Relaxed point defects in NaLiNb2Te4 (Pnnm)

Each is one defect in a periodic cell, named by the atoms that it adds and removes. Nearby atoms may have rearranged, and its site needn't be the most stable one. Unless it was free, the lattice is the bulk crystal's, which may come from another functional.

One interstitial Te atom (Li8Na8Nb16Te33, charge -2), loosely relaxed in r2SCAN+rVV10:
65
Lattice="-6.5622 0 7.5708 -6.5622 0 -7.5708 0 -15.4423 0" pbc="T T T"
Nb -6.585 -3.885 -7.509
Na -6.676 -15.35 -7.424
Nb -6.678 -11.372 -7.41
Te -5.557 -5.66 -5.571
Te -5.464 -2.138 -5.606
Te -7.77 -13.211 -5.5
Te -7.817 -9.798 -5.406
Te -4.174 -13.306 -3.901
Na -6.385 -15.416 -3.776
Nb -6.252 -11.506 -3.718
Te -4.288 -9.617 -3.692
Te -8.748 -5.647 -3.718
Nb -6.606 -3.852 -3.703
Te -8.811 -2.068 -3.679
Li -6.522 -7.815 -3.649
Nb -9.053 -11.601 -3.324
Li -9.369 -14.912 -2.78
Li -3.203 -15.304 -1.937
Te -7.39 -13.305 -1.885
Na -9.837 -7.842 -1.905
Te -5.505 -5.683 -1.869
Nb -3.28 -11.504 -1.848
Te -7.553 -9.793 -1.797
Na -3.218 -7.621 -1.811
Nb -9.893 -3.929 -1.835
Nb -3.308 -3.9 -1.814
Te -5.457 -2.112 -1.812
Te -10.665 -12.179 -0.567
Te -10.421 -14.905 -0.402
Te -4.355 -13.471 -0.124
Te -4.437 -9.619 -0.075
Li -6.577 -7.62 -0.016
Te -8.74 -5.696 0.039
Na -6.763 -0.026 0.04
Nb -6.42 -11.546 0.128
Te -2.192 -5.626 0.108
Nb -6.545 -3.939 0.054
Te -8.743 -2.261 0.084
Te -2.225 -2.087 0.065
Te -11.21 -9.337 0.232
Li -0.16 -7.623 0.169
Nb -3.534 -11.527 1.643
Te -7.816 -13.273 1.838
Li -3.464 -0.052 1.783
Nb -9.805 -11.291 1.922
Te -7.61 -9.624 1.857
Te -5.5 -2.118 1.945
Na -3.355 -7.72 1.986
Na -9.81 -7.599 2.014
Te -5.494 -5.688 1.966
Nb -9.875 -3.949 1.977
Nb -3.312 -3.87 1.984
Li -9.744 -0.13 2.086
Te -4.571 -13.355 3.536
Nb -6.773 -11.514 3.706
Te -4.559 -9.808 3.782
Nb -6.584 -3.907 3.841
Na -6.627 -15.424 3.893
Li -6.552 -7.739 3.855
Te -8.721 -5.652 3.877
Te -8.789 -2.126 3.86
Te -7.654 -9.712 5.739
Te -5.523 -5.71 5.739
Te -5.507 -2.174 5.708
Te -7.617 -13.236 5.791

One interstitial Te atom (Li8Na8Nb16Te33, charge -1, atomic moments summing to 0.8 μB), loosely relaxed in r2SCAN+rVV10:
65
Lattice="-6.5622 0 7.5708 -6.5622 0 -7.5708 0 -15.4423 0" pbc="T T T"
Nb -6.586 -3.885 -7.511
Na -6.677 -15.382 -7.429
Nb -6.693 -11.369 -7.383
Te -5.553 -5.655 -5.571
Te -5.465 -2.144 -5.61
Te -7.766 -13.216 -5.484
Te -7.819 -9.799 -5.379
Te -4.184 -13.339 -3.904
Na -6.396 -0.008 -3.78
Nb -6.244 -11.514 -3.689
Te -4.305 -9.59 -3.675
Li -6.542 -7.755 -3.652
Te -8.749 -5.644 -3.72
Nb -6.604 -3.852 -3.703
Te -8.808 -2.07 -3.682
Nb -9.048 -11.608 -3.302
Li -9.383 -14.939 -2.773
Li -3.208 -15.361 -1.931
Te -7.384 -13.33 -1.885
Nb -3.273 -11.505 -1.883
Na -9.845 -7.822 -1.894
Te -5.502 -5.677 -1.867
Te -7.547 -9.782 -1.798
Na -3.209 -7.602 -1.804
Nb -9.896 -3.926 -1.839
Nb -3.307 -3.898 -1.816
Te -5.455 -2.111 -1.812
Te -10.658 -12.169 -0.562
Te -10.411 -14.891 -0.388
Te -4.329 -13.462 -0.134
Te -4.418 -9.634 -0.085
Li -6.569 -7.593 -0.017
Te -8.739 -5.689 0.035
Nb -6.406 -11.555 0.082
Te -2.196 -5.62 0.108
Nb -6.547 -3.932 0.051
Te -8.749 -2.254 0.076
Te -2.23 -2.092 0.066
Na -6.739 -0.043 0.056
Li -0.145 -7.566 0.161
Te -11.234 -9.337 0.25
Nb -3.525 -11.528 1.653
Te -7.814 -13.257 1.821
Te -7.618 -9.642 1.828
Li -3.463 -0.083 1.788
Te -5.503 -2.119 1.947
Nb -9.856 -11.287 1.969
Na -3.352 -7.71 1.981
Na -9.807 -7.583 2.005
Te -5.494 -5.686 1.96
Nb -9.871 -3.944 1.973
Nb -3.314 -3.869 1.985
Li -9.753 -0.164 2.091
Te -4.569 -13.355 3.534
Nb -6.768 -11.519 3.688
Te -4.559 -9.816 3.775
Li -6.558 -7.708 3.843
Nb -6.583 -3.908 3.84
Na -6.629 -15.439 3.898
Te -8.722 -5.648 3.875
Te -8.784 -2.128 3.858
Te -7.641 -9.712 5.727
Te -5.523 -5.707 5.735
Te -5.509 -2.173 5.707
Te -7.614 -13.238 5.785

Na in place of one Nb atom (Li8Na9Nb15Te32, charge -2, atomic moments summing to 1.6 μB), relaxed in r2SCAN+rVV10:
64
Lattice="-6.5622 0 7.5708 -6.5622 0 -7.5708 0 -15.4423 0" pbc="T T T"
Te -5.505 -5.65 -5.692
Te -5.447 -2.081 -5.7
Te -7.772 -13.384 -5.568
Te -7.713 -9.758 -5.554
Te -4.413 -13.351 -3.883
Te -4.468 -9.826 -3.877
Li -6.657 -7.805 -3.85
Te -8.72 -5.62 -3.78
Nb -6.562 -3.839 -3.8
Te -8.787 -2.078 -3.781
Na -6.577 -0.018 -3.804
Nb -6.638 -11.597 -3.667
Li -3.25 -15.284 -2.008
Nb -3.366 -11.568 -2.011
Nb -9.669 -11.569 -1.901
Na -9.834 -7.715 -1.876
Na -3.319 -7.743 -1.939
Te -5.493 -5.64 -1.902
Nb -9.857 -3.873 -1.886
Nb -3.271 -3.881 -1.888
Te -5.416 -2.094 -1.908
Li -9.805 -15.356 -1.777
Te -7.624 -13.431 -1.844
Te -7.572 -9.721 -1.841
Na -0.031 -15.302 -0.003
Te -10.785 -13.429 -0.002
Te -4.315 -13.342 -0.002
Nb -6.559 -11.598 -0.002
Na -0.006 -11.608 -0.004
Te -10.837 -9.794 -0.002
Te -4.368 -9.835 -0.002
Li -0.008 -8.13 -0.004
Li -6.526 -7.738 -0.002
Te -2.156 -5.652 -0.003
Te -8.707 -5.615 -0.002
Nb -6.549 -3.836 -0.002
Nb -0.02 -3.845 -0.001
Te -8.764 -2.075 -0.003
Te -2.22 -2.062 -0.004
Na -6.474 -0.04 -0.003
Li -9.805 -15.357 1.772
Te -7.623 -13.431 1.84
Te -7.571 -9.722 1.837
Nb -9.669 -11.568 1.897
Na -9.831 -7.716 1.872
Na -3.318 -7.743 1.935
Te -5.493 -5.64 1.897
Nb -9.856 -3.872 1.881
Nb -3.27 -3.88 1.882
Te -5.416 -2.092 1.905
Li -3.249 -15.279 2.003
Nb -3.365 -11.568 2.007
Nb -6.638 -11.598 3.665
Li -6.657 -7.806 3.847
Te -8.719 -5.621 3.774
Nb -6.561 -3.839 3.795
Te -8.786 -2.079 3.776
Na -6.578 -0.017 3.803
Te -4.412 -13.351 3.88
Te -4.467 -9.827 3.874
Te -7.775 -13.384 5.565
Te -7.713 -9.758 5.55
Te -5.508 -5.65 5.688
Te -5.447 -2.081 5.696

Na in place of one Nb atom (Li8Na9Nb15Te32, charge -4), relaxed in r2SCAN+rVV10:
64
Lattice="-6.5622 0 7.5708 -6.5622 0 -7.5708 0 -15.4423 0" pbc="T T T"
Te -5.515 -5.654 -5.687
Te -5.46 -2.08 -5.695
Te -7.761 -13.398 -5.581
Te -7.715 -9.744 -5.56
Te -4.403 -13.375 -3.863
Na -6.596 -15.435 -3.793
Te -4.449 -9.802 -3.849
Li -6.66 -7.927 -3.813
Te -8.73 -5.627 -3.778
Nb -6.572 -3.843 -3.792
Te -8.795 -2.079 -3.78
Nb -6.573 -11.597 -3.688
Li -3.274 -15.144 -2.012
Nb -3.378 -11.576 -2.004
Te -7.641 -13.386 -1.863
Nb -9.739 -11.569 -1.931
Te -7.6 -9.761 -1.862
Na -3.316 -7.763 -1.928
Na -9.835 -7.743 -1.874
Te -5.504 -5.648 -1.894
Nb -9.866 -3.872 -1.885
Nb -3.285 -3.881 -1.891
Te -5.433 -2.088 -1.899
Li -9.786 -15.201 -1.795
Na -6.522 -15.435 -0.002
Na -0.038 -15.3 -0.002
Te -10.834 -13.416 -0.001
Te -4.334 -13.343 -0.002
Nb -6.567 -11.592 -0.003
Na -0.04 -11.596 -0.003
Te -10.87 -9.791 -0.002
Te -4.37 -9.843 -0.003
Li -0.019 -8.254 -0.004
Li -6.54 -7.925 -0.002
Te -2.17 -5.652 -0.002
Te -8.719 -5.621 -0.001
Nb -0.026 -3.85 -0.003
Nb -6.565 -3.839 -0.002
Te -8.779 -2.068 0
Te -2.226 -2.07 -0.002
Li -9.786 -15.201 1.793
Te -7.64 -13.386 1.859
Nb -9.738 -11.57 1.927
Te -7.6 -9.761 1.858
Na -3.318 -7.763 1.925
Na -9.835 -7.742 1.87
Te -5.506 -5.649 1.89
Nb -9.869 -3.873 1.882
Nb -3.287 -3.881 1.886
Te -5.434 -2.088 1.897
Li -3.273 -15.143 2.01
Nb -3.378 -11.576 2
Nb -6.573 -11.597 3.683
Na -6.596 -15.435 3.792
Te -4.449 -9.801 3.844
Li -6.661 -7.925 3.808
Te -8.729 -5.627 3.774
Nb -6.571 -3.843 3.79
Te -8.794 -2.079 3.775
Te -4.402 -13.376 3.859
Te -7.761 -13.399 5.577
Te -7.715 -9.745 5.555
Te -5.513 -5.654 5.682
Te -5.458 -2.08 5.691

Na in place of one Nb atom (Li8Na9Nb15Te32, charge -1, atomic moments summing to 0.8 μB), relaxed in r2SCAN+rVV10:
64
Lattice="-6.5622 0 7.5708 -6.5622 0 -7.5708 0 -15.4423 0" pbc="T T T"
Te -5.506 -5.646 -5.69
Te -5.447 -2.079 -5.698
Te -7.782 -13.381 -5.569
Te -7.722 -9.76 -5.551
Te -4.402 -13.368 -3.882
Te -4.456 -9.812 -3.88
Li -6.653 -7.747 -3.852
Te -8.722 -5.616 -3.778
Nb -6.562 -3.838 -3.797
Te -8.789 -2.08 -3.777
Na -6.585 -0.033 -3.804
Nb -6.616 -11.598 -3.689
Li -3.245 -15.356 -1.995
Nb -3.38 -11.568 -2.017
Te -7.623 -13.405 -1.853
Nb -9.704 -11.57 -1.893
Na -9.83 -7.693 -1.871
Na -3.314 -7.719 -1.934
Te -5.495 -5.642 -1.901
Nb -9.859 -3.872 -1.883
Nb -3.276 -3.878 -1.887
Te -5.421 -2.09 -1.905
Li -9.801 -15.417 -1.778
Te -7.573 -9.747 -1.848
Na -0.028 -15.323 -0.004
Te -10.777 -13.432 -0.001
Te -4.304 -13.348 -0.003
Nb -6.528 -11.599 -0.002
Na -0.002 -11.607 -0.003
Te -10.835 -9.794 -0.002
Te -4.357 -9.83 -0.002
Li -0.02 -8.092 -0.002
Li -6.536 -7.688 -0.002
Te -8.705 -5.612 -0.002
Te -2.155 -5.647 -0.003
Nb -6.545 -3.838 -0.002
Nb -0.015 -3.843 -0.001
Te -8.758 -2.077 -0.003
Te -2.215 -2.064 -0.003
Na -6.487 -0.039 -0.004
Li -9.8 -15.419 1.774
Te -7.623 -13.405 1.847
Te -7.573 -9.747 1.843
Nb -9.705 -11.57 1.889
Na -9.828 -7.692 1.869
Na -3.312 -7.72 1.931
Te -5.494 -5.643 1.896
Nb -9.856 -3.87 1.881
Nb -3.274 -3.878 1.882
Te -5.419 -2.089 1.901
Li -3.244 -15.353 1.991
Nb -3.379 -11.568 2.012
Nb -6.617 -11.599 3.684
Li -6.653 -7.747 3.847
Te -8.72 -5.616 3.776
Nb -6.56 -3.838 3.79
Te -8.786 -2.08 3.775
Na -6.586 -0.033 3.8
Te -4.402 -13.367 3.878
Te -4.456 -9.813 3.877
Te -7.723 -9.759 5.546
Te -7.785 -13.381 5.565
Te -5.509 -5.647 5.686
Te -5.448 -2.079 5.693

Na in place of one Nb atom (Li8Na9Nb15Te32, charge -3, atomic moments summing to 0.8 μB), relaxed in r2SCAN+rVV10:
64
Lattice="-6.5622 0 7.5708 -6.5622 0 -7.5708 0 -15.4423 0" pbc="T T T"
Te -5.518 -5.652 -5.691
Te -5.46 -2.079 -5.7
Te -7.775 -13.378 -5.572
Te -7.729 -9.764 -5.548
Te -4.411 -13.381 -3.886
Te -4.459 -9.8 -3.874
Li -6.664 -7.88 -3.825
Te -8.728 -5.619 -3.778
Nb -6.57 -3.839 -3.799
Te -8.798 -2.081 -3.78
Na -6.602 -0.014 -3.805
Nb -6.596 -11.599 -3.652
Li -3.273 -15.18 -2.016
Nb -3.399 -11.577 -2.029
Nb -9.699 -11.569 -1.914
Na -9.837 -7.713 -1.87
Na -3.316 -7.739 -1.935
Te -5.506 -5.642 -1.898
Nb -9.871 -3.873 -1.886
Nb -3.284 -3.88 -1.889
Te -5.429 -2.089 -1.907
Li -9.793 -15.267 -1.788
Te -7.637 -13.418 -1.847
Te -7.588 -9.735 -1.845
Na -0.045 -15.3 -0.002
Te -10.813 -13.432 -0.002
Te -4.326 -13.349 -0.002
Nb -6.558 -11.598 -0.003
Na -0.01 -11.6 -0.003
Te -10.853 -9.778 -0.002
Te -4.364 -9.84 -0.002
Li -0.031 -8.246 -0.002
Li -6.522 -7.855 -0.002
Te -8.716 -5.613 -0.002
Te -2.166 -5.649 -0.002
Nb -6.561 -3.834 -0.001
Nb -0.027 -3.846 -0.002
Te -8.78 -2.078 -0.002
Te -2.227 -2.067 -0.002
Na -6.511 -0.036 -0.002
Li -9.792 -15.267 1.785
Te -7.636 -13.418 1.842
Te -7.589 -9.736 1.841
Nb -9.699 -11.57 1.91
Na -9.836 -7.713 1.864
Na -3.315 -7.739 1.931
Te -5.506 -5.643 1.895
Nb -9.87 -3.873 1.882
Nb -3.284 -3.88 1.885
Te -5.429 -2.088 1.904
Li -3.273 -15.18 2.013
Nb -3.398 -11.577 2.025
Nb -6.596 -11.599 3.648
Li -6.665 -7.879 3.821
Te -8.729 -5.62 3.774
Nb -6.57 -3.839 3.795
Te -8.797 -2.081 3.776
Na -6.601 -0.013 3.803
Te -4.41 -13.381 3.883
Te -4.459 -9.8 3.869
Te -7.729 -9.763 5.544
Te -7.776 -13.378 5.568
Te -5.518 -5.652 5.687
Te -5.46 -2.079 5.696

Na in place of one Te atom (Li8Na9Nb16Te31, charge +1), relaxed in r2SCAN+rVV10:
64
Lattice="-6.5622 0 7.5708 -6.5622 0 -7.5708 0 -15.4423 0" pbc="T T T"
Te -7.623 -13.341 -5.72
Te -7.633 -9.812 -5.698
Te -5.472 -5.62 -5.683
Te -5.426 -2.059 -5.684
Te -4.352 -13.368 -3.884
Te -8.735 -2.115 -3.862
Na -6.565 -15.414 -3.765
Nb -6.567 -11.607 -3.798
Te -4.416 -9.802 -3.782
Li -6.562 -7.678 -3.799
Te -8.702 -5.614 -3.793
Nb -6.525 -3.839 -3.785
Li -9.748 -0.291 -2.263
Li -3.3 -15.38 -1.863
Te -7.793 -13.347 -1.871
Nb -3.281 -11.595 -1.913
Te -7.653 -9.791 -1.909
Na -9.828 -7.688 -1.912
Na -3.282 -7.724 -1.885
Te -5.504 -5.649 -1.879
Nb -3.294 -3.896 -1.87
Nb -9.829 -3.845 -1.897
Te -5.424 -2.077 -1.89
Nb -9.914 -11.477 -1.824
Na -6.567 -15.426 0.002
Na -10.529 -13.971 -0.007
Te -4.382 -13.369 -0.001
Nb -6.622 -11.606 0
Nb -13.006 -11.546 -0.001
Te -4.417 -9.86 -0.001
Te -10.976 -9.701 -0.001
Li -13.104 -7.695 0
Li -6.569 -7.718 -0.001
Te -8.718 -5.596 0.001
Te -2.135 -5.644 0
Nb -13.12 -3.828 0
Nb -6.57 -3.818 0
Te -2.249 -2.096 0
Te -8.787 -2.015 0
Na -0.155 -0.061 0.002
Nb -9.915 -11.477 1.821
Li -3.3 -15.379 1.861
Te -7.793 -13.346 1.872
Nb -3.281 -11.594 1.911
Te -7.653 -9.792 1.908
Na -9.829 -7.689 1.913
Na -3.282 -7.725 1.884
Te -5.504 -5.649 1.879
Nb -3.295 -3.896 1.87
Nb -9.828 -3.844 1.897
Te -5.424 -2.077 1.89
Li -9.756 -0.301 2.256
Na -6.564 -15.414 3.764
Nb -6.566 -11.606 3.799
Te -4.415 -9.801 3.782
Li -6.562 -7.678 3.799
Te -8.701 -5.613 3.792
Nb -6.524 -3.839 3.786
Te -4.352 -13.368 3.882
Te -8.734 -2.114 3.862
Te -7.622 -13.341 5.72
Te -7.634 -9.811 5.697
Te -5.472 -5.62 5.683
Te -5.425 -2.058 5.685

Na in place of one Te atom (Li8Na9Nb16Te31, charge -1), relaxed in r2SCAN+rVV10:
64
Lattice="-6.5622 0 7.5708 -6.5622 0 -7.5708 0 -15.4423 0" pbc="T T T"
Nb -6.455 -11.557 -7.426
Te -7.624 -13.367 -5.652
Te -7.637 -9.764 -5.655
Te -5.487 -5.619 -5.685
Te -5.432 -2.054 -5.677
Te -4.39 -13.406 -3.814
Nb -6.554 -11.581 -3.763
Li -6.58 -7.755 -3.754
Te -8.71 -5.619 -3.789
Nb -6.538 -3.836 -3.778
Te -8.756 -2.107 -3.835
Na -6.575 -15.433 -3.74
Te -4.421 -9.755 -3.732
Li -9.729 -0.124 -2.269
Nb -9.863 -11.46 -2.001
Li -3.263 -15.227 -1.858
Te -7.783 -13.344 -1.889
Nb -3.289 -11.593 -1.914
Te -7.635 -9.764 -1.893
Na -9.861 -7.722 -1.919
Na -3.24 -7.732 -1.862
Te -5.504 -5.65 -1.877
Nb -9.844 -3.852 -1.892
Nb -3.294 -3.884 -1.874
Te -5.428 -2.075 -1.882
Na -10.605 -13.74 -0.07
Na -6.586 -15.39 0.007
Te -4.369 -13.366 0.008
Nb -6.601 -11.606 -0.022
Te -4.401 -9.859 -0.003
Te -10.942 -9.787 -0.036
Li -13.07 -7.888 -0.017
Li -6.571 -7.851 0.015
Te -8.72 -5.605 -0.004
Te -2.132 -5.627 0.001
Nb -13.119 -3.815 -0.003
Nb -6.576 -3.819 -0.001
Te -2.242 -2.075 0.002
Te -8.791 -2.016 -0.008
Na -0.112 -0.014 0.013
Li -3.29 -15.268 1.895
Te -7.857 -13.326 1.857
Nb -3.264 -11.585 1.91
Nb -10.037 -11.491 1.945
Te -7.704 -9.809 1.877
Na -9.865 -7.719 1.879
Na -3.292 -7.714 1.862
Te -5.515 -5.644 1.883
Nb -3.299 -3.884 1.875
Nb -9.839 -3.845 1.886
Te -5.437 -2.071 1.891
Li -9.768 -0.194 2.202
Nb -6.563 -11.598 3.729
Te -4.445 -9.772 3.712
Na -6.601 -15.378 3.762
Te -4.367 -13.382 3.822
Li -6.608 -7.848 3.759
Te -8.714 -5.614 3.782
Nb -6.543 -3.83 3.787
Te -8.757 -2.094 3.839
Te -7.585 -13.305 5.737
Te -7.601 -9.836 5.705
Te -5.495 -5.624 5.681
Te -5.426 -2.044 5.679

Li in place of one Nb atom (Li9Na8Nb15Te32, charge -2, atomic moments summing to 1.6 μB), relaxed in r2SCAN+rVV10:
64
Lattice="-6.5622 0 7.5708 -6.5622 0 -7.5708 0 -15.4423 0" pbc="T T T"
Te -5.52 -5.65 -5.692
Te -5.456 -2.084 -5.694
Te -7.731 -13.327 -5.628
Te -7.686 -9.799 -5.602
Te -4.409 -13.36 -3.866
Te -4.465 -9.821 -3.859
Li -6.667 -7.824 -3.859
Te -8.732 -5.632 -3.776
Nb -6.576 -3.845 -3.796
Te -8.797 -2.082 -3.783
Na -6.607 -0.003 -3.82
Nb -6.632 -11.595 -3.666
Li -3.227 -15.239 -1.996
Nb -3.368 -11.569 -1.993
Nb -9.692 -11.569 -1.915
Na -3.3 -7.758 -1.931
Te -5.5 -5.647 -1.901
Nb -9.868 -3.877 -1.888
Nb -3.283 -3.884 -1.89
Te -5.429 -2.094 -1.911
Li -9.83 -15.332 -1.75
Te -7.646 -13.428 -1.847
Te -7.596 -9.72 -1.841
Na -9.872 -7.729 -1.845
Na -0.033 -15.336 -0.001
Te -10.851 -13.378 -0.001
Te -4.331 -13.349 -0.003
Nb -6.574 -11.598 -0.002
Li -0.018 -11.592 -0.004
Te -10.919 -9.856 -0.001
Te -4.386 -9.834 -0.003
Li -0.013 -8.107 -0.003
Li -6.532 -7.721 -0.001
Te -2.164 -5.654 -0.004
Te -8.718 -5.617 -0.002
Nb -6.557 -3.839 -0.001
Nb -0.028 -3.845 -0.002
Te -8.779 -2.079 -0.002
Te -2.23 -2.066 -0.003
Na -6.497 -0.043 -0.002
Li -9.83 -15.333 1.747
Te -7.645 -13.428 1.843
Te -7.596 -9.721 1.837
Na -9.87 -7.73 1.843
Nb -9.693 -11.569 1.912
Na -3.298 -7.757 1.925
Te -5.499 -5.647 1.898
Nb -9.865 -3.877 1.885
Nb -3.28 -3.885 1.885
Te -5.426 -2.095 1.907
Li -3.226 -15.238 1.994
Nb -3.369 -11.569 1.989
Nb -6.631 -11.595 3.663
Te -8.732 -5.632 3.774
Nb -6.575 -3.845 3.791
Te -8.796 -2.082 3.78
Na -6.605 -0.003 3.814
Te -4.408 -13.36 3.862
Te -4.464 -9.82 3.856
Li -6.668 -7.824 3.855
Te -7.73 -13.328 5.624
Te -7.686 -9.799 5.599
Te -5.522 -5.651 5.688
Te -5.457 -2.084 5.69

Li in place of one Nb atom (Li9Na8Nb15Te32, charge -4), relaxed in r2SCAN+rVV10:
64
Lattice="-6.5622 0 7.5708 -6.5622 0 -7.5708 0 -15.4423 0" pbc="T T T"
Te -5.507 -5.654 -5.686
Te -5.451 -2.081 -5.69
Te -7.698 -13.332 -5.64
Te -7.672 -9.792 -5.612
Na -6.599 -15.42 -3.808
Te -4.378 -13.389 -3.845
Te -4.422 -9.79 -3.833
Li -6.66 -7.966 -3.833
Te -8.726 -5.636 -3.776
Nb -6.57 -3.846 -3.792
Te -8.788 -2.079 -3.785
Nb -6.54 -11.593 -3.682
Li -3.209 -15.118 -1.989
Nb -3.364 -11.575 -1.993
Te -7.642 -13.386 -1.869
Nb -9.742 -11.571 -1.948
Te -7.604 -9.762 -1.863
Na -3.282 -7.767 -1.913
Te -5.498 -5.651 -1.894
Nb -9.858 -3.874 -1.889
Nb -3.28 -3.883 -1.892
Te -5.427 -2.088 -1.904
Li -9.804 -15.189 -1.761
Na -9.853 -7.762 -1.835
Na -6.512 -15.437 -0.003
Na -0.028 -15.326 -0.002
Te -10.883 -13.364 -0.003
Te -4.328 -13.346 -0.002
Nb -6.566 -11.595 -0.002
Li -0.045 -11.595 -0.004
Te -10.938 -9.862 -0.001
Te -4.37 -9.842 -0.003
Li -0.005 -8.201 -0.005
Li -6.528 -7.921 -0.002
Te -8.713 -5.619 -0.001
Te -2.156 -5.647 -0.002
Nb -6.555 -3.839 -0.002
Nb -0.013 -3.848 -0.002
Te -8.775 -2.069 -0.002
Te -2.22 -2.071 -0.002
Li -9.806 -15.188 1.758
Na -9.853 -7.762 1.835
Te -7.642 -13.387 1.863
Nb -9.742 -11.572 1.944
Te -7.605 -9.762 1.859
Na -3.28 -7.767 1.908
Te -5.498 -5.651 1.891
Nb -9.859 -3.873 1.885
Nb -3.28 -3.883 1.888
Te -5.428 -2.088 1.901
Li -3.209 -15.117 1.985
Nb -3.365 -11.575 1.989
Nb -6.539 -11.593 3.677
Na -6.599 -15.42 3.805
Te -4.377 -13.389 3.842
Te -4.422 -9.789 3.829
Li -6.662 -7.964 3.829
Te -8.725 -5.636 3.771
Nb -6.57 -3.846 3.788
Te -8.788 -2.079 3.78
Te -7.699 -13.332 5.636
Te -7.671 -9.792 5.606
Te -5.506 -5.655 5.681
Te -5.45 -2.081 5.685

Li in place of one Nb atom (Li9Na8Nb15Te32, charge -1, atomic moments summing to 0.8 μB), relaxed in r2SCAN+rVV10:
64
Lattice="-6.5622 0 7.5708 -6.5622 0 -7.5708 0 -15.4423 0" pbc="T T T"
Te -5.517 -5.649 -5.692
Te -5.457 -2.082 -5.694
Te -7.746 -13.329 -5.632
Te -7.697 -9.793 -5.603
Te -4.395 -13.371 -3.863
Te -4.453 -9.808 -3.863
Li -6.659 -7.755 -3.863
Te -8.731 -5.627 -3.777
Nb -6.571 -3.844 -3.793
Te -8.792 -2.079 -3.781
Na -6.603 -0.01 -3.822
Nb -6.613 -11.595 -3.692
Li -3.222 -15.337 -1.976
Nb -3.381 -11.566 -1.996
Te -7.644 -13.403 -1.858
Nb -9.726 -11.572 -1.903
Te -7.594 -9.75 -1.851
Na -3.301 -7.727 -1.929
Te -5.502 -5.646 -1.9
Nb -9.863 -3.874 -1.89
Nb -3.282 -3.881 -1.892
Te -5.43 -2.09 -1.908
Li -9.829 -15.411 -1.762
Na -9.859 -7.72 -1.841
Na -0.036 -15.348 -0.002
Te -10.843 -13.394 -0.002
Te -4.324 -13.355 -0.002
Nb -6.547 -11.601 -0.001
Li -0.018 -11.603 -0.002
Te -10.929 -9.859 -0.002
Te -4.382 -9.824 -0.003
Li -0.029 -8.036 -0.002
Li -6.551 -7.664 -0.002
Te -8.717 -5.614 -0.002
Te -2.163 -5.646 0
Nb -6.556 -3.839 -0.003
Nb -0.023 -3.843 -0.004
Te -8.774 -2.082 -0.002
Te -2.228 -2.069 0
Na -6.513 -0.042 -0.003
Li -9.831 -15.412 1.758
Te -7.595 -9.75 1.848
Na -9.858 -7.719 1.836
Te -7.645 -13.404 1.854
Nb -9.727 -11.572 1.9
Na -3.303 -7.729 1.925
Te -5.505 -5.647 1.896
Nb -9.868 -3.874 1.884
Nb -3.288 -3.881 1.889
Te -5.433 -2.089 1.903
Li -3.224 -15.335 1.973
Nb -3.382 -11.566 1.992
Nb -6.614 -11.596 3.689
Te -8.73 -5.626 3.77
Nb -6.571 -3.843 3.791
Te -8.792 -2.08 3.774
Na -6.603 -0.011 3.816
Te -4.395 -13.37 3.861
Te -4.454 -9.809 3.861
Li -6.66 -7.755 3.86
Te -7.746 -13.33 5.628
Te -7.698 -9.793 5.6
Te -5.514 -5.649 5.687
Te -5.454 -2.081 5.689

Li in place of one Nb atom (Li9Na8Nb15Te32, charge -3, atomic moments summing to 0.8 μB), relaxed in r2SCAN+rVV10:
64
Lattice="-6.5622 0 7.5708 -6.5622 0 -7.5708 0 -15.4423 0" pbc="T T T"
Te -5.512 -5.653 -5.691
Te -5.452 -2.083 -5.694
Te -7.713 -13.319 -5.632
Te -7.679 -9.806 -5.598
Te -4.39 -13.392 -3.869
Te -4.433 -9.789 -3.86
Na -6.614 -15.441 -3.823
Li -6.659 -7.915 -3.839
Te -8.725 -5.632 -3.776
Nb -6.568 -3.845 -3.795
Te -8.792 -2.083 -3.784
Nb -6.565 -11.595 -3.649
Li -3.216 -15.151 -1.993
Nb -3.379 -11.575 -2.02
Te -7.638 -13.415 -1.851
Nb -9.704 -11.571 -1.931
Na -3.276 -7.753 -1.924
Te -5.495 -5.648 -1.897
Nb -9.862 -3.875 -1.89
Nb -3.277 -3.884 -1.891
Te -5.423 -2.09 -1.911
Li -9.809 -15.248 -1.758
Te -7.593 -9.736 -1.845
Na -9.85 -7.729 -1.826
Na -0.037 -15.333 -0.002
Te -10.869 -13.378 -0.003
Te -4.318 -13.347 -0.003
Nb -6.556 -11.599 -0.002
Li -0.012 -11.592 -0.002
Te -10.921 -9.849 -0.002
Te -4.362 -9.841 -0.003
Li -0.015 -8.19 -0.002
Li -6.512 -7.852 -0.001
Te -8.707 -5.609 -0.002
Te -2.155 -5.649 -0.002
Nb -6.551 -3.835 -0.002
Nb -0.018 -3.845 -0.003
Te -8.776 -2.078 -0.002
Te -2.225 -2.069 -0.001
Na -6.503 -0.032 -0.003
Li -9.81 -15.247 1.754
Te -7.638 -13.414 1.847
Te -7.594 -9.738 1.841
Na -9.849 -7.729 1.823
Nb -9.705 -11.572 1.928
Na -3.277 -7.753 1.918
Te -5.497 -5.648 1.894
Nb -9.862 -3.875 1.886
Nb -3.278 -3.884 1.887
Te -5.422 -2.089 1.906
Li -3.216 -15.15 1.99
Nb -3.38 -11.575 2.015
Nb -6.564 -11.595 3.645
Na -6.613 -15.44 3.818
Li -6.659 -7.915 3.835
Te -8.723 -5.631 3.772
Nb -6.568 -3.844 3.79
Te -8.791 -2.082 3.779
Te -4.389 -13.391 3.866
Te -4.432 -9.789 3.856
Te -7.713 -13.319 5.628
Te -7.679 -9.806 5.595
Te -5.512 -5.653 5.685
Te -5.451 -2.082 5.689
